Relaxed point defects in Y2Pt2O7 (Fd-3m)

Each is one defect in a periodic cell, named by the atoms that it adds and removes. Nearby atoms may have rearranged, and its site needn't be the most stable one. Unless it was free, the lattice is the bulk crystal's, which may come from another functional.

Y in place of one O atom (O55Pt16Y17, charge -1), loosely relaxed in r2SCAN:
88
Lattice="0 10.1853 0 -10.1853 0 0 0 0 10.1853" pbc="T T T"
Pt -0.076 5.103 0.002
Y -2.572 7.613 0.033
Pt -5.08 10.112 0.006
Pt -2.594 2.474 0.072
Y -5.187 4.998 0.086
Pt -7.713 7.59 0.073
Y -7.854 2.331 0.218
O -0.093 1.749 0.782
O -8.435 10.103 0.78
O -1.468 3.951 0.937
O -6.237 8.719 0.937
O -5.895 1.367 1.177
O -8.819 4.291 1.176
O -3.853 6.332 1.293
O -0.922 6.365 1.326
O -3.82 9.262 1.327
O -3.839 3.436 1.355
O -6.749 6.346 1.355
O -1.18 9.004 1.391
O -6.352 3.833 1.746
Y -9.969 0.217 2.325
Pt -2.545 0.137 2.411
Pt -10.047 7.64 2.41
Y -7.08 0.054 2.481
O -8.413 1.774 2.529
Y -10.132 3.106 2.48
Pt -5.085 2.539 2.622
Pt -7.646 5.1 2.622
Y -2.625 5.141 2.644
Y -5.045 7.561 2.644
O -3.823 1.22 3.473
O -8.965 6.362 3.473
O -1.177 1.158 3.731
O -9.028 9.008 3.73
O -4.216 3.769 3.921
O -1.368 3.894 3.913
O -6.417 5.969 3.92
O -1.374 6.692 3.921
O -6.292 8.817 3.913
O -3.496 8.81 3.922
O -6.253 1.599 4.009
O -8.586 3.932 4.01
O -3.907 6.278 4.262
Pt -10.041 0.144 5.096
Y -2.574 2.516 5.12
Y -7.669 7.611 5.12
Pt -7.722 2.463 5.15
Pt -5.165 5.02 5.187
Y -0.093 5.138 5.168
Pt -2.633 7.552 5.182
Y -5.047 10.091 5.167
O -1.363 8.822 6.026
O -6.424 3.761 6.11
O -6.747 1.199 6.396
O -0.92 1.226 6.369
O -3.855 1.255 6.398
O -8.986 3.437 6.397
O -3.892 4.098 6.443
O -8.93 6.33 6.399
O -6.088 6.293 6.442
O -8.96 9.264 6.369
O -1.709 6.279 6.457
O -3.906 8.477 6.457
O -1.372 3.772 6.757
O -6.414 8.813 6.758
Pt -0.078 2.549 7.637
Y -0.093 7.557 7.591
Pt -7.638 10.109 7.635
Y -2.628 10.092 7.591
Y -5.188 2.466 7.734
Y -7.719 4.998 7.734
Pt -2.635 5.019 7.716
Pt -5.165 7.549 7.715
O -8.818 1.369 8.444
O -3.893 6.292 8.636
O -1.474 1.609 8.778
O -8.576 8.712 8.78
O -1.371 8.815 8.83
O -6.353 0.802 8.904
O -9.381 3.833 8.904
O -6.499 3.685 9.049
O -3.568 3.761 8.975
O -1.372 5.977 8.963
O -6.424 6.618 8.975
O -4.21 8.813 8.964
O -3.84 1.197 9.293
O -8.988 6.344 9.293
Y -10.131 0.055 9.622

Y in place of one O atom (O55Pt16Y17, charge +2, atomic moments summing to 1 μB), loosely relaxed in r2SCAN:
88
Lattice="0 10.1853 0 -10.1853 0 0 0 0 10.1853" pbc="T T T"
Pt -7.615 7.675 0.025
O -1.247 3.847 0.887
O -6.378 9.077 0.967
O -3.675 9.386 1.1
O -1.519 1.316 1.23
O -3.777 3.564 1.213
O -8.925 4.184 1.25
O -0.916 6.377 1.236
O -8.825 1.262 1.283
O -6.728 6.36 1.283
O -3.821 6.391 1.276
O -8.947 8.523 1.279
O -6.417 3.804 1.525
O -1.216 8.91 1.625
Pt -5.079 2.656 2.414
Y -5.135 0.056 2.49
Pt -2.408 0.05 2.496
Y -10.158 2.592 2.513
Pt -7.664 5.056 2.527
Y -2.513 5.084 2.53
Pt -0.027 7.581 2.55
Y -5.187 7.288 2.652
Y -8.069 10.021 2.709
O -3.675 1.445 3.344
O -8.926 6.319 3.466
O -6.379 1.578 3.653
O -3.501 8.995 3.736
O -1.216 0.921 3.82
O -8.547 3.781 3.795
O -1.236 3.813 3.792
O -1.3 6.699 3.812
O -6.381 8.914 3.816
O -4.061 3.938 3.887
O -6.425 5.929 3.884
O -9.363 8.776 3.955
O -8.947 1.266 4.207
O -3.844 6.4 4.205
Pt -7.615 2.52 5.055
Y -2.55 2.593 5.077
Pt -5.069 5.086 5.14
Y -0.001 5.078 5.087
Pt -2.557 7.666 5.064
Pt -0.027 10.18 5.149
Y -7.661 7.568 5.163
Y -5.187 10.077 5.442
O -6.331 3.776 5.987
O -1.3 8.919 6.031
O -3.821 1.268 6.338
O -8.856 3.455 6.339
O -1.636 6.401 6.329
O -3.845 8.524 6.33
O -6.728 1.262 6.37
O -0.916 1.309 6.353
O -3.801 4.189 6.395
O -8.942 6.347 6.383
O -6.074 6.329 6.401
O -8.926 9.265 6.412
O -1.237 3.85 6.692
O -6.425 8.846 6.802
Y -2.512 0.015 7.646
Pt -10.164 2.567 7.607
Y -5.062 2.598 7.625
Y -7.631 5.096 7.634
Pt -2.513 5.111 7.619
Pt -5.069 7.59 7.644
Pt -7.664 0.018 7.674
Y -0.001 7.643 7.652
O -8.925 1.296 8.547
O -3.801 6.334 8.542
O -4.061 8.843 8.793
O -6.417 1.02 8.927
O -1.246 1.658 8.884
O -9.252 3.836 8.895
O -6.346 3.841 8.888
O -3.419 3.842 8.889
O -1.238 6.037 8.88
O -1.236 8.938 8.917
O -6.331 6.743 8.954
O -8.547 8.936 8.95
O -3.777 1.332 9.166
O -8.856 6.391 9.276
Y -10.158 0.032 10.138
Pt -5.078 0.13 10.075
Y -7.677 2.605 10.126
Pt -2.51 2.583 10.148
Y -5.062 5.105 10.132
Y -2.549 7.653 10.138
Pt -10.164 5.124 10.164

Y in place of one O atom (O55Pt16Y17, charge +4, atomic moments summing to 0.6 μB), loosely relaxed in r2SCAN:
88
Lattice="0 10.1853 0 -10.1853 0 0 0 0 10.1853" pbc="T T T"
Pt -2.511 2.543 0.003
Pt -7.643 7.674 0.003
O -1.244 3.838 0.883
O -6.347 8.941 0.883
O -5.979 1.367 1.179
O -8.819 4.206 1.179
O -1.537 1.23 1.315
O -3.778 3.477 1.266
O -0.911 6.309 1.271
O -6.708 6.407 1.266
O -3.81 6.375 1.269
O -8.955 8.649 1.315
O -3.876 9.274 1.271
O -6.316 3.87 1.602
O -1.41 8.776 1.696
Y -10.168 0.018 2.528
Y -7.225 0.066 2.481
Pt -5.068 2.592 2.523
Y -10.12 2.96 2.481
Pt -7.594 5.117 2.523
Y -2.606 5.096 2.56
Pt -0.03 7.508 2.575
Y -5.089 7.579 2.559
Pt -2.678 10.155 2.575
O -3.876 1.275 3.457
O -8.911 6.31 3.457
O -6.347 1.664 3.79
O -8.521 3.839 3.79
O -4.17 3.818 3.827
O -1.269 3.832 3.815
O -6.368 6.016 3.827
O -1.295 6.641 3.84
O -6.354 8.916 3.815
O -3.545 8.891 3.84
O -1.41 0.85 3.955
O -9.335 8.776 3.955
O -8.955 1.231 4.082
O -3.824 6.361 4.193
Pt -7.643 2.543 5.057
Y -2.569 2.58 5.115
Pt -5.102 5.083 5.095
Y -7.606 7.616 5.115
Pt -2.553 7.632 5.099
Y -0.014 5.096 5.152
Y -5.089 10.172 5.152
Pt -0.03 10.156 5.223
O -6.385 3.8 5.986
O -1.294 8.891 6.09
O -6.708 1.279 6.324
O -8.906 3.477 6.324
O -3.81 1.276 6.356
O -0.911 1.275 6.422
O -3.829 4.18 6.375
O -8.909 6.375 6.356
O -6.006 6.356 6.375
O -1.647 6.362 6.369
O -3.824 8.539 6.369
O -8.911 9.275 6.422
O -1.281 3.818 6.715
O -6.367 8.905 6.715
Pt -7.594 0.022 7.614
Pt -10.163 2.591 7.614
Y -5.063 2.566 7.61
Y -7.62 5.122 7.61
Pt -2.549 5.084 7.647
Pt -5.102 7.637 7.647
Y -0.014 7.579 7.635
Y -2.606 10.172 7.635
O -8.818 1.367 8.526
O -3.83 6.356 8.551
O -6.316 0.944 8.862
O -1.244 1.664 8.893
O -6.341 3.844 8.887
O -3.439 3.801 8.931
O -9.242 3.869 8.862
O -1.281 6.016 8.913
O -6.385 6.746 8.931
O -8.521 8.942 8.893
O -4.17 8.904 8.913
O -1.269 8.917 8.9
O -3.778 1.278 9.255
O -8.907 6.407 9.255
Y -10.12 0.066 9.771
Pt -5.069 0.021 10.14
Y -7.548 2.638 10.094
Pt -10.164 5.116 10.14
Y -5.064 5.122 10.165
Y -2.57 7.616 10.151

Y in place of one O atom (O55Pt16Y17, charge -2, atomic moments summing to 0.9 μB), loosely relaxed in r2SCAN:
88
Lattice="0 10.1853 0 -10.1853 0 0 0 0 10.1853" pbc="T T T"
Pt -0.076 5.104 0.004
Y -2.57 7.615 0.037
Pt -5.082 10.108 0.004
Pt -2.598 2.47 0.075
Y -5.192 4.998 0.076
Pt -7.72 7.589 0.08
Y -7.86 2.325 0.224
O -0.067 1.763 0.773
O -8.422 10.136 0.77
O -1.469 3.949 0.946
O -6.239 8.72 0.948
O -5.889 1.368 1.176
O -8.817 4.295 1.176
O -3.853 6.332 1.289
O -0.925 6.37 1.331
O -3.817 9.259 1.33
O -3.842 3.438 1.355
O -6.747 6.343 1.356
O -1.174 9.014 1.389
O -6.349 3.836 1.751
Y -9.956 0.229 2.321
Pt -2.537 0.131 2.418
Pt -10.057 7.652 2.42
Y -7.077 0.061 2.48
O -8.403 1.786 2.531
Y -10.125 3.111 2.48
Pt -5.085 2.54 2.626
Pt -7.645 5.101 2.626
Y -2.625 5.14 2.644
Y -5.048 7.56 2.641
O -3.819 1.217 3.475
O -8.969 6.368 3.474
O -1.176 1.162 3.718
O -9.021 9.011 3.719
O -4.212 3.764 3.927
O -1.368 3.891 3.914
O -6.421 5.972 3.927
O -1.385 6.673 3.933
O -6.294 8.817 3.913
O -3.508 8.802 3.931
O -6.248 1.592 4.009
O -8.594 3.938 4.011
O -3.912 6.275 4.24
Pt -10.057 0.128 5.075
Pt -7.729 2.456 5.146
Y -2.57 2.512 5.118
Y -7.673 7.615 5.118
Pt -5.162 5.022 5.19
Y -0.09 5.136 5.169
Pt -2.644 7.542 5.19
Y -5.051 10.095 5.17
O -1.384 8.8 6.058
O -6.399 3.785 6.156
O -6.747 1.196 6.395
O -0.924 1.217 6.361
O -3.854 1.258 6.4
O -8.987 3.439 6.396
O -3.878 4.103 6.43
O -8.927 6.331 6.4
O -6.081 6.307 6.428
O -8.968 9.261 6.361
O -1.7 6.273 6.458
O -3.912 8.489 6.457
O -1.376 3.766 6.758
O -6.419 8.807 6.759
Pt -0.078 2.541 7.629
Y -0.093 7.562 7.592
Pt -7.644 10.105 7.63
Y -2.624 10.089 7.59
Y -5.194 2.475 7.731
Y -7.707 4.994 7.733
Pt -2.637 5.022 7.712
Pt -5.161 7.545 7.711
O -8.817 1.368 8.439
O -3.88 6.303 8.632
O -1.473 1.601 8.78
O -8.587 8.714 8.783
O -1.37 8.815 8.841
O -6.352 0.797 8.899
O -9.387 3.833 8.9
O -3.596 3.777 8.957
O -1.376 5.976 8.967
O -6.403 6.582 8.953
O -4.209 8.807 8.968
O -6.511 3.671 9.065
O -3.844 1.195 9.292
O -8.988 6.34 9.293
Y -10.126 0.06 9.616

Pt in place of one O atom (O55Pt17Y16, charge +2, atomic moments summing to 1.9 μB), loosely relaxed in r2SCAN:
88
Lattice="0 10.1853 0 -10.1853 0 0 0 0 10.1853" pbc="T T T"
Y -7.665 2.54 0.004
O -6.298 8.933 0.837
O -1.26 3.836 0.896
O -3.723 9.261 1.144
O -3.772 3.543 1.247
O -0.913 6.369 1.222
O -8.98 8.499 1.24
O -8.942 1.254 1.291
O -1.603 1.288 1.256
O -8.892 4.174 1.258
O -6.724 6.383 1.27
O -3.827 6.4 1.266
O -6.321 3.853 1.636
O -1.273 8.91 1.645
Pt -5.885 0.631 1.913
Pt -2.536 0.025 2.519
Y -0.026 2.596 2.516
Pt -7.637 5.091 2.537
Y -2.522 5.145 2.532
Pt -0.054 7.576 2.549
Y -5.103 7.654 2.539
Pt -4.994 2.725 2.582
Y -8.237 9.966 2.764
O -8.934 6.32 3.438
O -3.724 1.399 3.469
O -1.273 0.898 3.819
O -6.298 1.706 3.795
O -8.556 3.817 3.804
O -1.264 3.839 3.804
O -6.367 6.018 3.812
O -1.303 6.69 3.821
O -3.493 8.949 3.78
O -6.505 8.951 3.778
O -4.057 3.97 3.872
O -9.443 8.689 4.04
O -8.981 1.304 4.229
O -3.868 6.442 4.171
Y -5.104 0.004 5.076
Pt -7.641 2.558 5.08
Y -2.517 2.582 5.109
Pt -5.083 5.126 5.103
Y -0.002 5.097 5.095
Y -7.612 7.584 5.144
Pt -2.566 7.66 5.069
Pt -0.054 10.18 5.153
O -6.34 3.809 5.985
O -1.303 8.908 6.038
O -6.724 1.273 6.345
O -3.826 1.277 6.329
O -1.643 6.385 6.344
O -3.868 8.558 6.287
O -0.914 1.321 6.359
O -8.88 3.465 6.365
O -3.822 4.205 6.381
O -8.912 6.345 6.384
O -6.048 6.348 6.379
O -8.934 9.291 6.409
O -1.239 3.842 6.723
O -6.367 8.915 6.71
Pt -7.636 0.005 7.637
Y -2.521 0.012 7.585
Pt -10.161 2.561 7.636
Y -5.076 2.573 7.606
Pt -2.53 5.1 7.628
Pt -5.083 7.624 7.602
Y -0.002 7.634 7.631
Y -7.632 5.076 7.652
O -3.822 6.347 8.524
O -8.892 1.284 8.556
O -4.056 8.855 8.758
O -6.321 0.907 8.875
O -1.259 1.647 8.893
O -9.239 3.806 8.922
O -6.363 3.796 8.932
O -3.443 3.83 8.899
O -1.24 6.005 8.887
O -6.34 6.743 8.919
O -8.556 8.924 8.912
O -1.263 8.924 8.891
O -3.772 1.296 9.186
O -8.88 6.364 9.263
Pt -4.994 10.145 10.002
Y -0.025 0.027 10.134
Y -2.517 7.62 10.147
Pt -2.521 2.564 10.165
Pt -10.162 5.093 10.166
Y -5.076 5.122 10.155
Pt -7.641 7.648 10.17

Pt in place of one O atom (O55Pt17Y16, charge +4, atomic moments summing to 1.9 μB), loosely relaxed in r2SCAN:
88
Lattice="0 10.1853 0 -10.1853 0 0 0 0 10.1853" pbc="T T T"
O -1.255 3.833 0.897
O -6.353 8.93 0.897
O -6.026 1.343 1.205
O -8.842 4.16 1.205
O -1.588 1.22 1.318
O -3.793 3.474 1.266
O -0.918 6.339 1.272
O -6.711 6.392 1.265
O -3.812 6.373 1.266
O -8.966 8.596 1.316
O -3.846 9.268 1.272
O -6.335 3.85 1.614
O -1.333 8.853 1.708
Pt -10.015 0.174 2.358
Y -7.276 0.023 2.531
Pt -5.075 2.576 2.528
Y -10.161 2.912 2.531
Pt -7.609 5.111 2.528
Y -2.604 5.103 2.558
Pt -0.032 7.545 2.578
Y -5.082 7.582 2.557
Pt -2.641 10.153 2.579
O -3.841 1.278 3.462
O -8.906 6.346 3.462
O -6.346 1.651 3.805
O -8.534 3.841 3.806
O -4.175 3.815 3.821
O -1.287 3.846 3.835
O -6.37 6.011 3.821
O -1.289 6.664 3.838
O -6.34 8.899 3.834
O -3.522 8.896 3.838
O -1.318 0.845 3.862
O -9.34 8.872 3.858
O -8.956 1.231 4.137
O -3.826 6.359 4.188
Pt -7.635 2.551 5.071
Y -2.573 2.586 5.12
Pt -5.103 5.082 5.093
Y -7.6 7.613 5.119
Pt -2.554 7.631 5.101
Y -5.081 10.174 5.15
Y -0.011 5.105 5.15
Pt -0.029 10.157 5.181
O -6.38 3.805 6.001
O -1.288 8.897 6.064
O -6.709 1.281 6.34
O -8.905 3.477 6.34
O -3.81 1.281 6.357
O -0.915 1.278 6.386
O -3.826 4.177 6.372
O -8.904 6.375 6.357
O -6.008 6.36 6.372
O -1.642 6.36 6.373
O -3.825 8.544 6.373
O -8.907 9.27 6.384
O -1.274 3.816 6.72
O -6.369 8.911 6.72
Pt -7.609 0.018 7.619
Pt -10.167 2.576 7.619
Y -5.068 2.556 7.616
Y -7.629 5.117 7.616
Pt -2.545 5.082 7.649
Pt -5.103 7.64 7.648
Y -0.012 7.581 7.626
Y -2.604 10.173 7.626
O -8.84 1.344 8.566
O -3.827 6.358 8.554
O -6.336 0.931 8.882
O -1.258 1.65 8.891
O -9.254 3.849 8.882
O -6.347 3.838 8.893
O -3.451 3.803 8.927
O -1.274 6.009 8.918
O -6.381 6.734 8.927
O -8.535 8.927 8.89
O -4.176 8.911 8.918
O -1.288 8.897 8.886
O -3.794 1.278 9.257
O -8.907 6.391 9.257
Y -10.162 0.022 9.811
Y -7.54 2.646 10.085
Y -2.574 7.611 10.146
Pt -5.077 0.017 10.158
Pt -2.523 2.547 10.182
Pt -10.168 5.109 10.158
Y -5.069 5.116 10.175
Pt -7.638 7.662 10.182

Pt in place of one O atom (O55Pt17Y16, charge -2), loosely relaxed in r2SCAN:
88
Lattice="0 10.1853 0 -10.1853 0 0 0 0 10.1853" pbc="T T T"
Y -5.102 5.054 0.027
Pt -0.009 5.058 0.007
Y -10.164 10.125 0.018
Pt -2.539 2.495 0.051
O -1.291 3.803 0.942
O -6.526 8.977 0.857
O -3.975 9.023 1.016
O -8.936 8.521 1.248
O -8.783 1.258 1.286
O -1.325 1.279 1.265
O -8.956 4.168 1.308
O -3.824 6.324 1.256
O -0.903 6.262 1.297
O -6.721 6.384 1.267
O -3.813 3.503 1.352
O -1.346 8.641 1.378
O -6.465 3.79 1.533
Pt -4.56 0.522 2.026
Pt -7.649 5.106 2.538
Pt -0.014 7.589 2.495
Y -5.054 7.677 2.514
Y -10.164 2.527 2.604
Y -2.541 5.11 2.56
Y -7.653 10.132 2.599
Pt -1.898 10.097 2.632
Pt -5.188 2.731 2.67
O -8.886 6.397 3.501
O -3.977 1.532 3.71
O -6.529 1.69 3.75
O -8.567 3.857 3.847
O -1.243 3.851 3.823
O -6.341 6.026 3.781
O -1.247 6.689 3.833
O -9.298 8.94 3.791
O -3.182 8.957 3.772
O -4.032 4.079 3.937
O -6.357 8.87 3.861
O -1.347 1.166 4.087
O -8.937 1.296 4.208
O -3.881 6.511 4.186
Y -5.054 0.03 5.054
Pt -0.015 0.049 5.14
Pt -7.665 2.574 5.113
Y -2.61 2.673 5.148
Y -0.008 5.102 5.101
Pt -5.095 5.186 5.136
Y -7.662 7.64 5.091
Pt -2.514 7.643 5.087
O -6.349 3.827 6.011
O -1.247 8.898 6.041
O -3.881 8.545 6.22
O -6.722 1.277 6.346
O -8.887 9.231 6.334
O -3.824 1.288 6.407
O -8.917 3.487 6.422
O -1.646 6.324 6.408
O -8.94 6.362 6.369
O -6.178 6.374 6.356
O -0.905 1.25 6.466
O -3.896 4.219 6.465
O -6.341 8.948 6.705
O -1.265 3.814 6.752
Pt -5.094 7.592 7.543
Pt -7.648 0.006 7.626
Y -7.639 5.105 7.625
Y -0.008 7.63 7.629
Y -2.541 10.17 7.621
Y -5.103 2.517 7.676
Pt -0.01 2.537 7.673
Pt -2.553 5.053 7.678
O -3.897 6.264 8.512
O -8.956 1.236 8.562
O -4.034 8.792 8.652
O -6.464 1.012 8.941
O -1.292 1.603 8.927
O -9.263 3.796 8.934
O -6.381 3.83 8.9
O -1.266 5.979 8.918
O -6.349 6.719 8.902
O -8.566 8.883 8.875
O -1.243 8.907 8.879
O -3.482 3.76 8.97
O -3.814 1.193 9.229
O -8.917 6.309 9.243
Pt -5.187 10.061 10.001
Y -7.722 2.598 10.133
Y -2.611 7.583 10.056
Pt -7.664 7.616 10.156

Pt in place of one O atom (O55Pt17Y16, charge +1, atomic moments summing to 1 μB), loosely relaxed in r2SCAN:
88
Lattice="0 10.1853 0 -10.1853 0 0 0 0 10.1853" pbc="T T T"
Y -7.644 2.527 0.018
O -6.294 8.93 0.841
O -1.258 3.836 0.902
O -0.918 6.371 1.22
O -8.98 8.501 1.238
O -3.723 9.256 1.153
O -8.961 1.254 1.29
O -1.605 1.288 1.256
O -3.765 3.546 1.252
O -8.892 4.171 1.26
O -6.715 6.383 1.269
O -3.827 6.401 1.266
O -6.337 3.833 1.621
O -1.27 8.912 1.637
Pt -5.942 0.665 1.886
Pt -2.533 0.023 2.52
Y -0.021 2.6 2.518
Pt -7.631 5.095 2.536
Y -2.53 5.142 2.535
Pt -0.054 7.575 2.547
Y -5.107 7.672 2.527
Pt -4.985 2.715 2.587
Y -8.236 9.968 2.759
O -8.932 6.324 3.449
O -3.721 1.39 3.477
O -1.27 0.907 3.817
O -6.294 1.707 3.804
O -8.55 3.819 3.806
O -1.259 3.841 3.806
O -6.364 6.027 3.814
O -1.301 6.689 3.822
O -6.512 8.946 3.783
O -3.493 8.95 3.779
O -4.037 3.979 3.883
O -9.446 8.689 4.039
O -8.979 1.304 4.227
O -3.872 6.453 4.167
Y -5.108 0.017 5.058
Pt -7.637 2.558 5.085
Y -2.526 2.588 5.104
Y -10.182 5.095 5.094
Pt -5.078 5.135 5.104
Y -7.612 7.583 5.146
Pt -2.567 7.661 5.068
Pt -0.054 10.181 5.153
O -6.338 3.812 5.988
O -1.301 8.906 6.04
O -6.715 1.274 6.347
O -3.827 1.277 6.328
O -1.643 6.385 6.344
O -3.872 8.561 6.275
O -0.917 1.323 6.357
O -8.882 3.47 6.369
O -3.828 4.203 6.389
O -8.915 6.342 6.387
O -6.061 6.344 6.382
O -8.932 9.281 6.404
O -1.239 3.843 6.721
O -6.364 8.914 6.702
Pt -7.63 0.006 7.635
Y -2.529 0.007 7.586
Pt -10.161 2.56 7.637
Y -5.082 2.561 7.616
Pt -2.533 5.1 7.628
Y -10.182 7.635 7.634
Pt -5.078 7.622 7.591
Y -7.631 5.073 7.656
O -3.828 6.339 8.526
O -8.891 1.283 8.558
O -4.034 8.841 8.745
O -6.336 0.923 8.895
O -1.258 1.641 8.893
O -9.24 3.802 8.926
O -6.362 3.798 8.931
O -3.447 3.829 8.9
O -1.24 6.008 8.885
O -6.337 6.74 8.916
O -8.55 8.923 8.91
O -1.259 8.923 8.889
O -3.765 1.29 9.184
O -8.881 6.361 9.259
Pt -4.985 10.133 10.003
Y -0.021 0.027 10.129
Y -2.527 7.625 10.142
Pt -2.522 2.564 10.164
Pt -10.161 5.092 10.168
Y -5.082 5.112 10.168
Pt -7.635 7.645 10.17

Pt in place of one O atom (O55Pt17Y16, charge +3, atomic moments summing to 1 μB), loosely relaxed in r2SCAN:
88
Lattice="0 10.1853 0 -10.1853 0 0 0 0 10.1853" pbc="T T T"
Pt -5.115 0.021 0.002
Pt -10.162 5.07 0.001
Y -5.075 5.108 0.019
O -1.202 3.74 0.921
O -6.448 8.981 0.918
O -1.622 1.066 1.197
O -6.043 1.344 1.244
O -8.837 4.146 1.244
O -9.121 8.552 1.172
O -3.776 3.456 1.275
O -0.923 6.248 1.323
O -6.727 6.408 1.271
O -3.829 6.355 1.285
O -3.936 9.26 1.321
O -6.333 3.853 1.63
O -1.569 8.619 1.752
Pt -10.066 0.155 2.112
Pt -5.067 2.578 2.548
Pt -7.603 5.124 2.549
Y -7.373 0.087 2.62
Y -10.087 2.829 2.629
Y -2.579 5.092 2.565
Pt -0.064 7.543 2.557
Y -5.096 7.607 2.56
Pt -2.652 10.119 2.57
O -3.809 1.303 3.468
O -8.876 6.393 3.463
O -9.313 8.995 3.706
O -1.238 0.879 3.752
O -6.328 1.676 3.847
O -4.163 3.824 3.836
O -6.356 6.024 3.835
O -6.351 8.925 3.844
O -1.263 3.841 3.851
O -8.506 3.874 3.857
O -1.266 6.661 3.875
O -3.534 8.912 3.876
O -8.883 1.325 4.226
O -3.815 6.369 4.175
Pt -10.172 0.021 5.121
Y -5.073 0.009 5.136
Pt -7.604 2.584 5.134
Y -2.558 2.582 5.109
Y -10.178 5.119 5.138
Pt -5.079 5.105 5.107
Y -7.601 7.628 5.107
Pt -2.549 7.636 5.101
O -1.263 8.916 6.009
O -6.333 3.848 6.053
O -8.895 9.286 6.343
O -6.678 1.304 6.372
O -3.804 1.293 6.361
O -0.902 1.282 6.361
O -8.881 3.509 6.376
O -3.796 4.186 6.371
O -8.888 6.382 6.359
O -5.997 6.39 6.366
O -1.634 6.366 6.382
O -3.818 8.552 6.382
O -1.26 3.835 6.723
O -6.346 8.923 6.719
Pt -7.597 0.019 7.602
Pt -10.163 2.585 7.608
Y -5.052 2.57 7.633
Y -7.611 5.132 7.632
Y -0.027 7.569 7.608
Y -2.613 10.157 7.611
Pt -2.538 5.087 7.66
Pt -5.095 7.645 7.659
O -8.82 1.36 8.529
O -3.838 6.344 8.564
O -1.284 1.649 8.836
O -8.531 8.888 8.821
O -1.317 8.864 8.845
O -6.349 0.936 8.893
O -9.246 3.836 8.894
O -6.349 3.834 8.916
O -3.437 3.81 8.946
O -1.27 5.992 8.948
O -6.368 6.74 8.942
O -4.191 8.912 8.949
O -3.812 1.268 9.265
O -8.915 6.367 9.261
Y -10.148 0.014 9.693
Y -7.55 2.634 10.104
Pt -2.514 2.519 10.18
Y -2.579 7.604 10.168
Pt -7.666 7.665 10.174

Pt in place of one O atom (O55Pt17Y16, charge -1, atomic moments summing to 0.9 μB), loosely relaxed in r2SCAN:
88
Lattice="0 10.1853 0 -10.1853 0 0 0 0 10.1853" pbc="T T T"
Pt -2.536 2.498 0.047
Y -5.106 5.061 0.02
Pt -0.009 5.06 0.003
O -1.288 3.801 0.938
O -6.523 8.997 0.878
O -3.973 9.018 1
O -8.948 8.524 1.247
O -8.794 1.262 1.283
O -1.33 1.262 1.282
O -3.815 3.497 1.341
O -8.951 4.175 1.303
O -3.826 6.328 1.256
O -0.907 6.262 1.296
O -6.725 6.387 1.268
O -1.357 8.641 1.388
O -6.457 3.788 1.532
Pt -4.349 0.502 2.044
Pt -7.645 5.104 2.537
Pt -0.019 7.584 2.497
Y -5.068 7.653 2.521
Y -10.159 2.552 2.593
Pt -5.185 2.697 2.637
Y -2.547 5.107 2.558
Y -7.689 10.127 2.604
Pt -1.893 10.066 2.664
O -8.886 6.398 3.486
O -3.973 1.546 3.714
O -6.523 1.668 3.733
O -8.567 3.856 3.841
O -1.254 3.851 3.827
O -6.346 6.026 3.784
O -1.249 6.684 3.835
O -9.316 8.943 3.787
O -6.353 8.884 3.846
O -3.193 8.938 3.792
O -4.085 4.054 3.907
O -1.358 1.157 4.089
O -8.948 1.298 4.206
O -3.872 6.49 4.19
Y -5.068 0.024 5.077
Pt -0.019 0.048 5.145
Pt -7.661 2.57 5.1
Y -0.005 5.101 5.101
Pt -5.103 5.178 5.131
Y -7.655 7.639 5.092
Pt -2.51 7.633 5.097
Y -2.605 2.682 5.163
O -6.355 3.825 6.005
O -1.249 8.896 6.047
O -3.872 8.54 6.24
O -6.725 1.277 6.343
O -8.887 9.245 6.332
O -3.826 1.288 6.402
O -8.913 3.478 6.411
O -1.647 6.322 6.409
O -8.935 6.368 6.363
O -6.162 6.373 6.357
O -0.907 1.249 6.468
O -3.893 4.218 6.455
O -6.346 8.946 6.705
O -1.262 3.817 6.751
Pt -7.645 0.009 7.627
Y -7.64 5.109 7.621
Pt -5.103 7.598 7.552
Y -0.005 7.629 7.629
Y -2.547 10.172 7.624
Y -5.107 2.525 7.669
Pt -0.009 2.542 7.67
Pt -2.55 5.052 7.678
O -3.894 6.275 8.512
O -8.952 1.242 8.556
O -4.085 8.822 8.677
O -6.458 1.013 8.943
O -1.288 1.607 8.93
O -9.263 3.807 8.923
O -6.382 3.833 8.897
O -1.263 5.98 8.914
O -6.355 6.725 8.905
O -8.567 8.889 8.875
O -1.255 8.903 8.88
O -3.476 3.76 8.97
O -3.815 1.204 9.234
O -8.913 6.32 9.253
Y -2.606 7.568 10.048
Pt -5.186 10.093 10.034
Y -7.732 2.604 10.126
Pt -7.66 7.63 10.16
Y -10.159 10.137 10.179
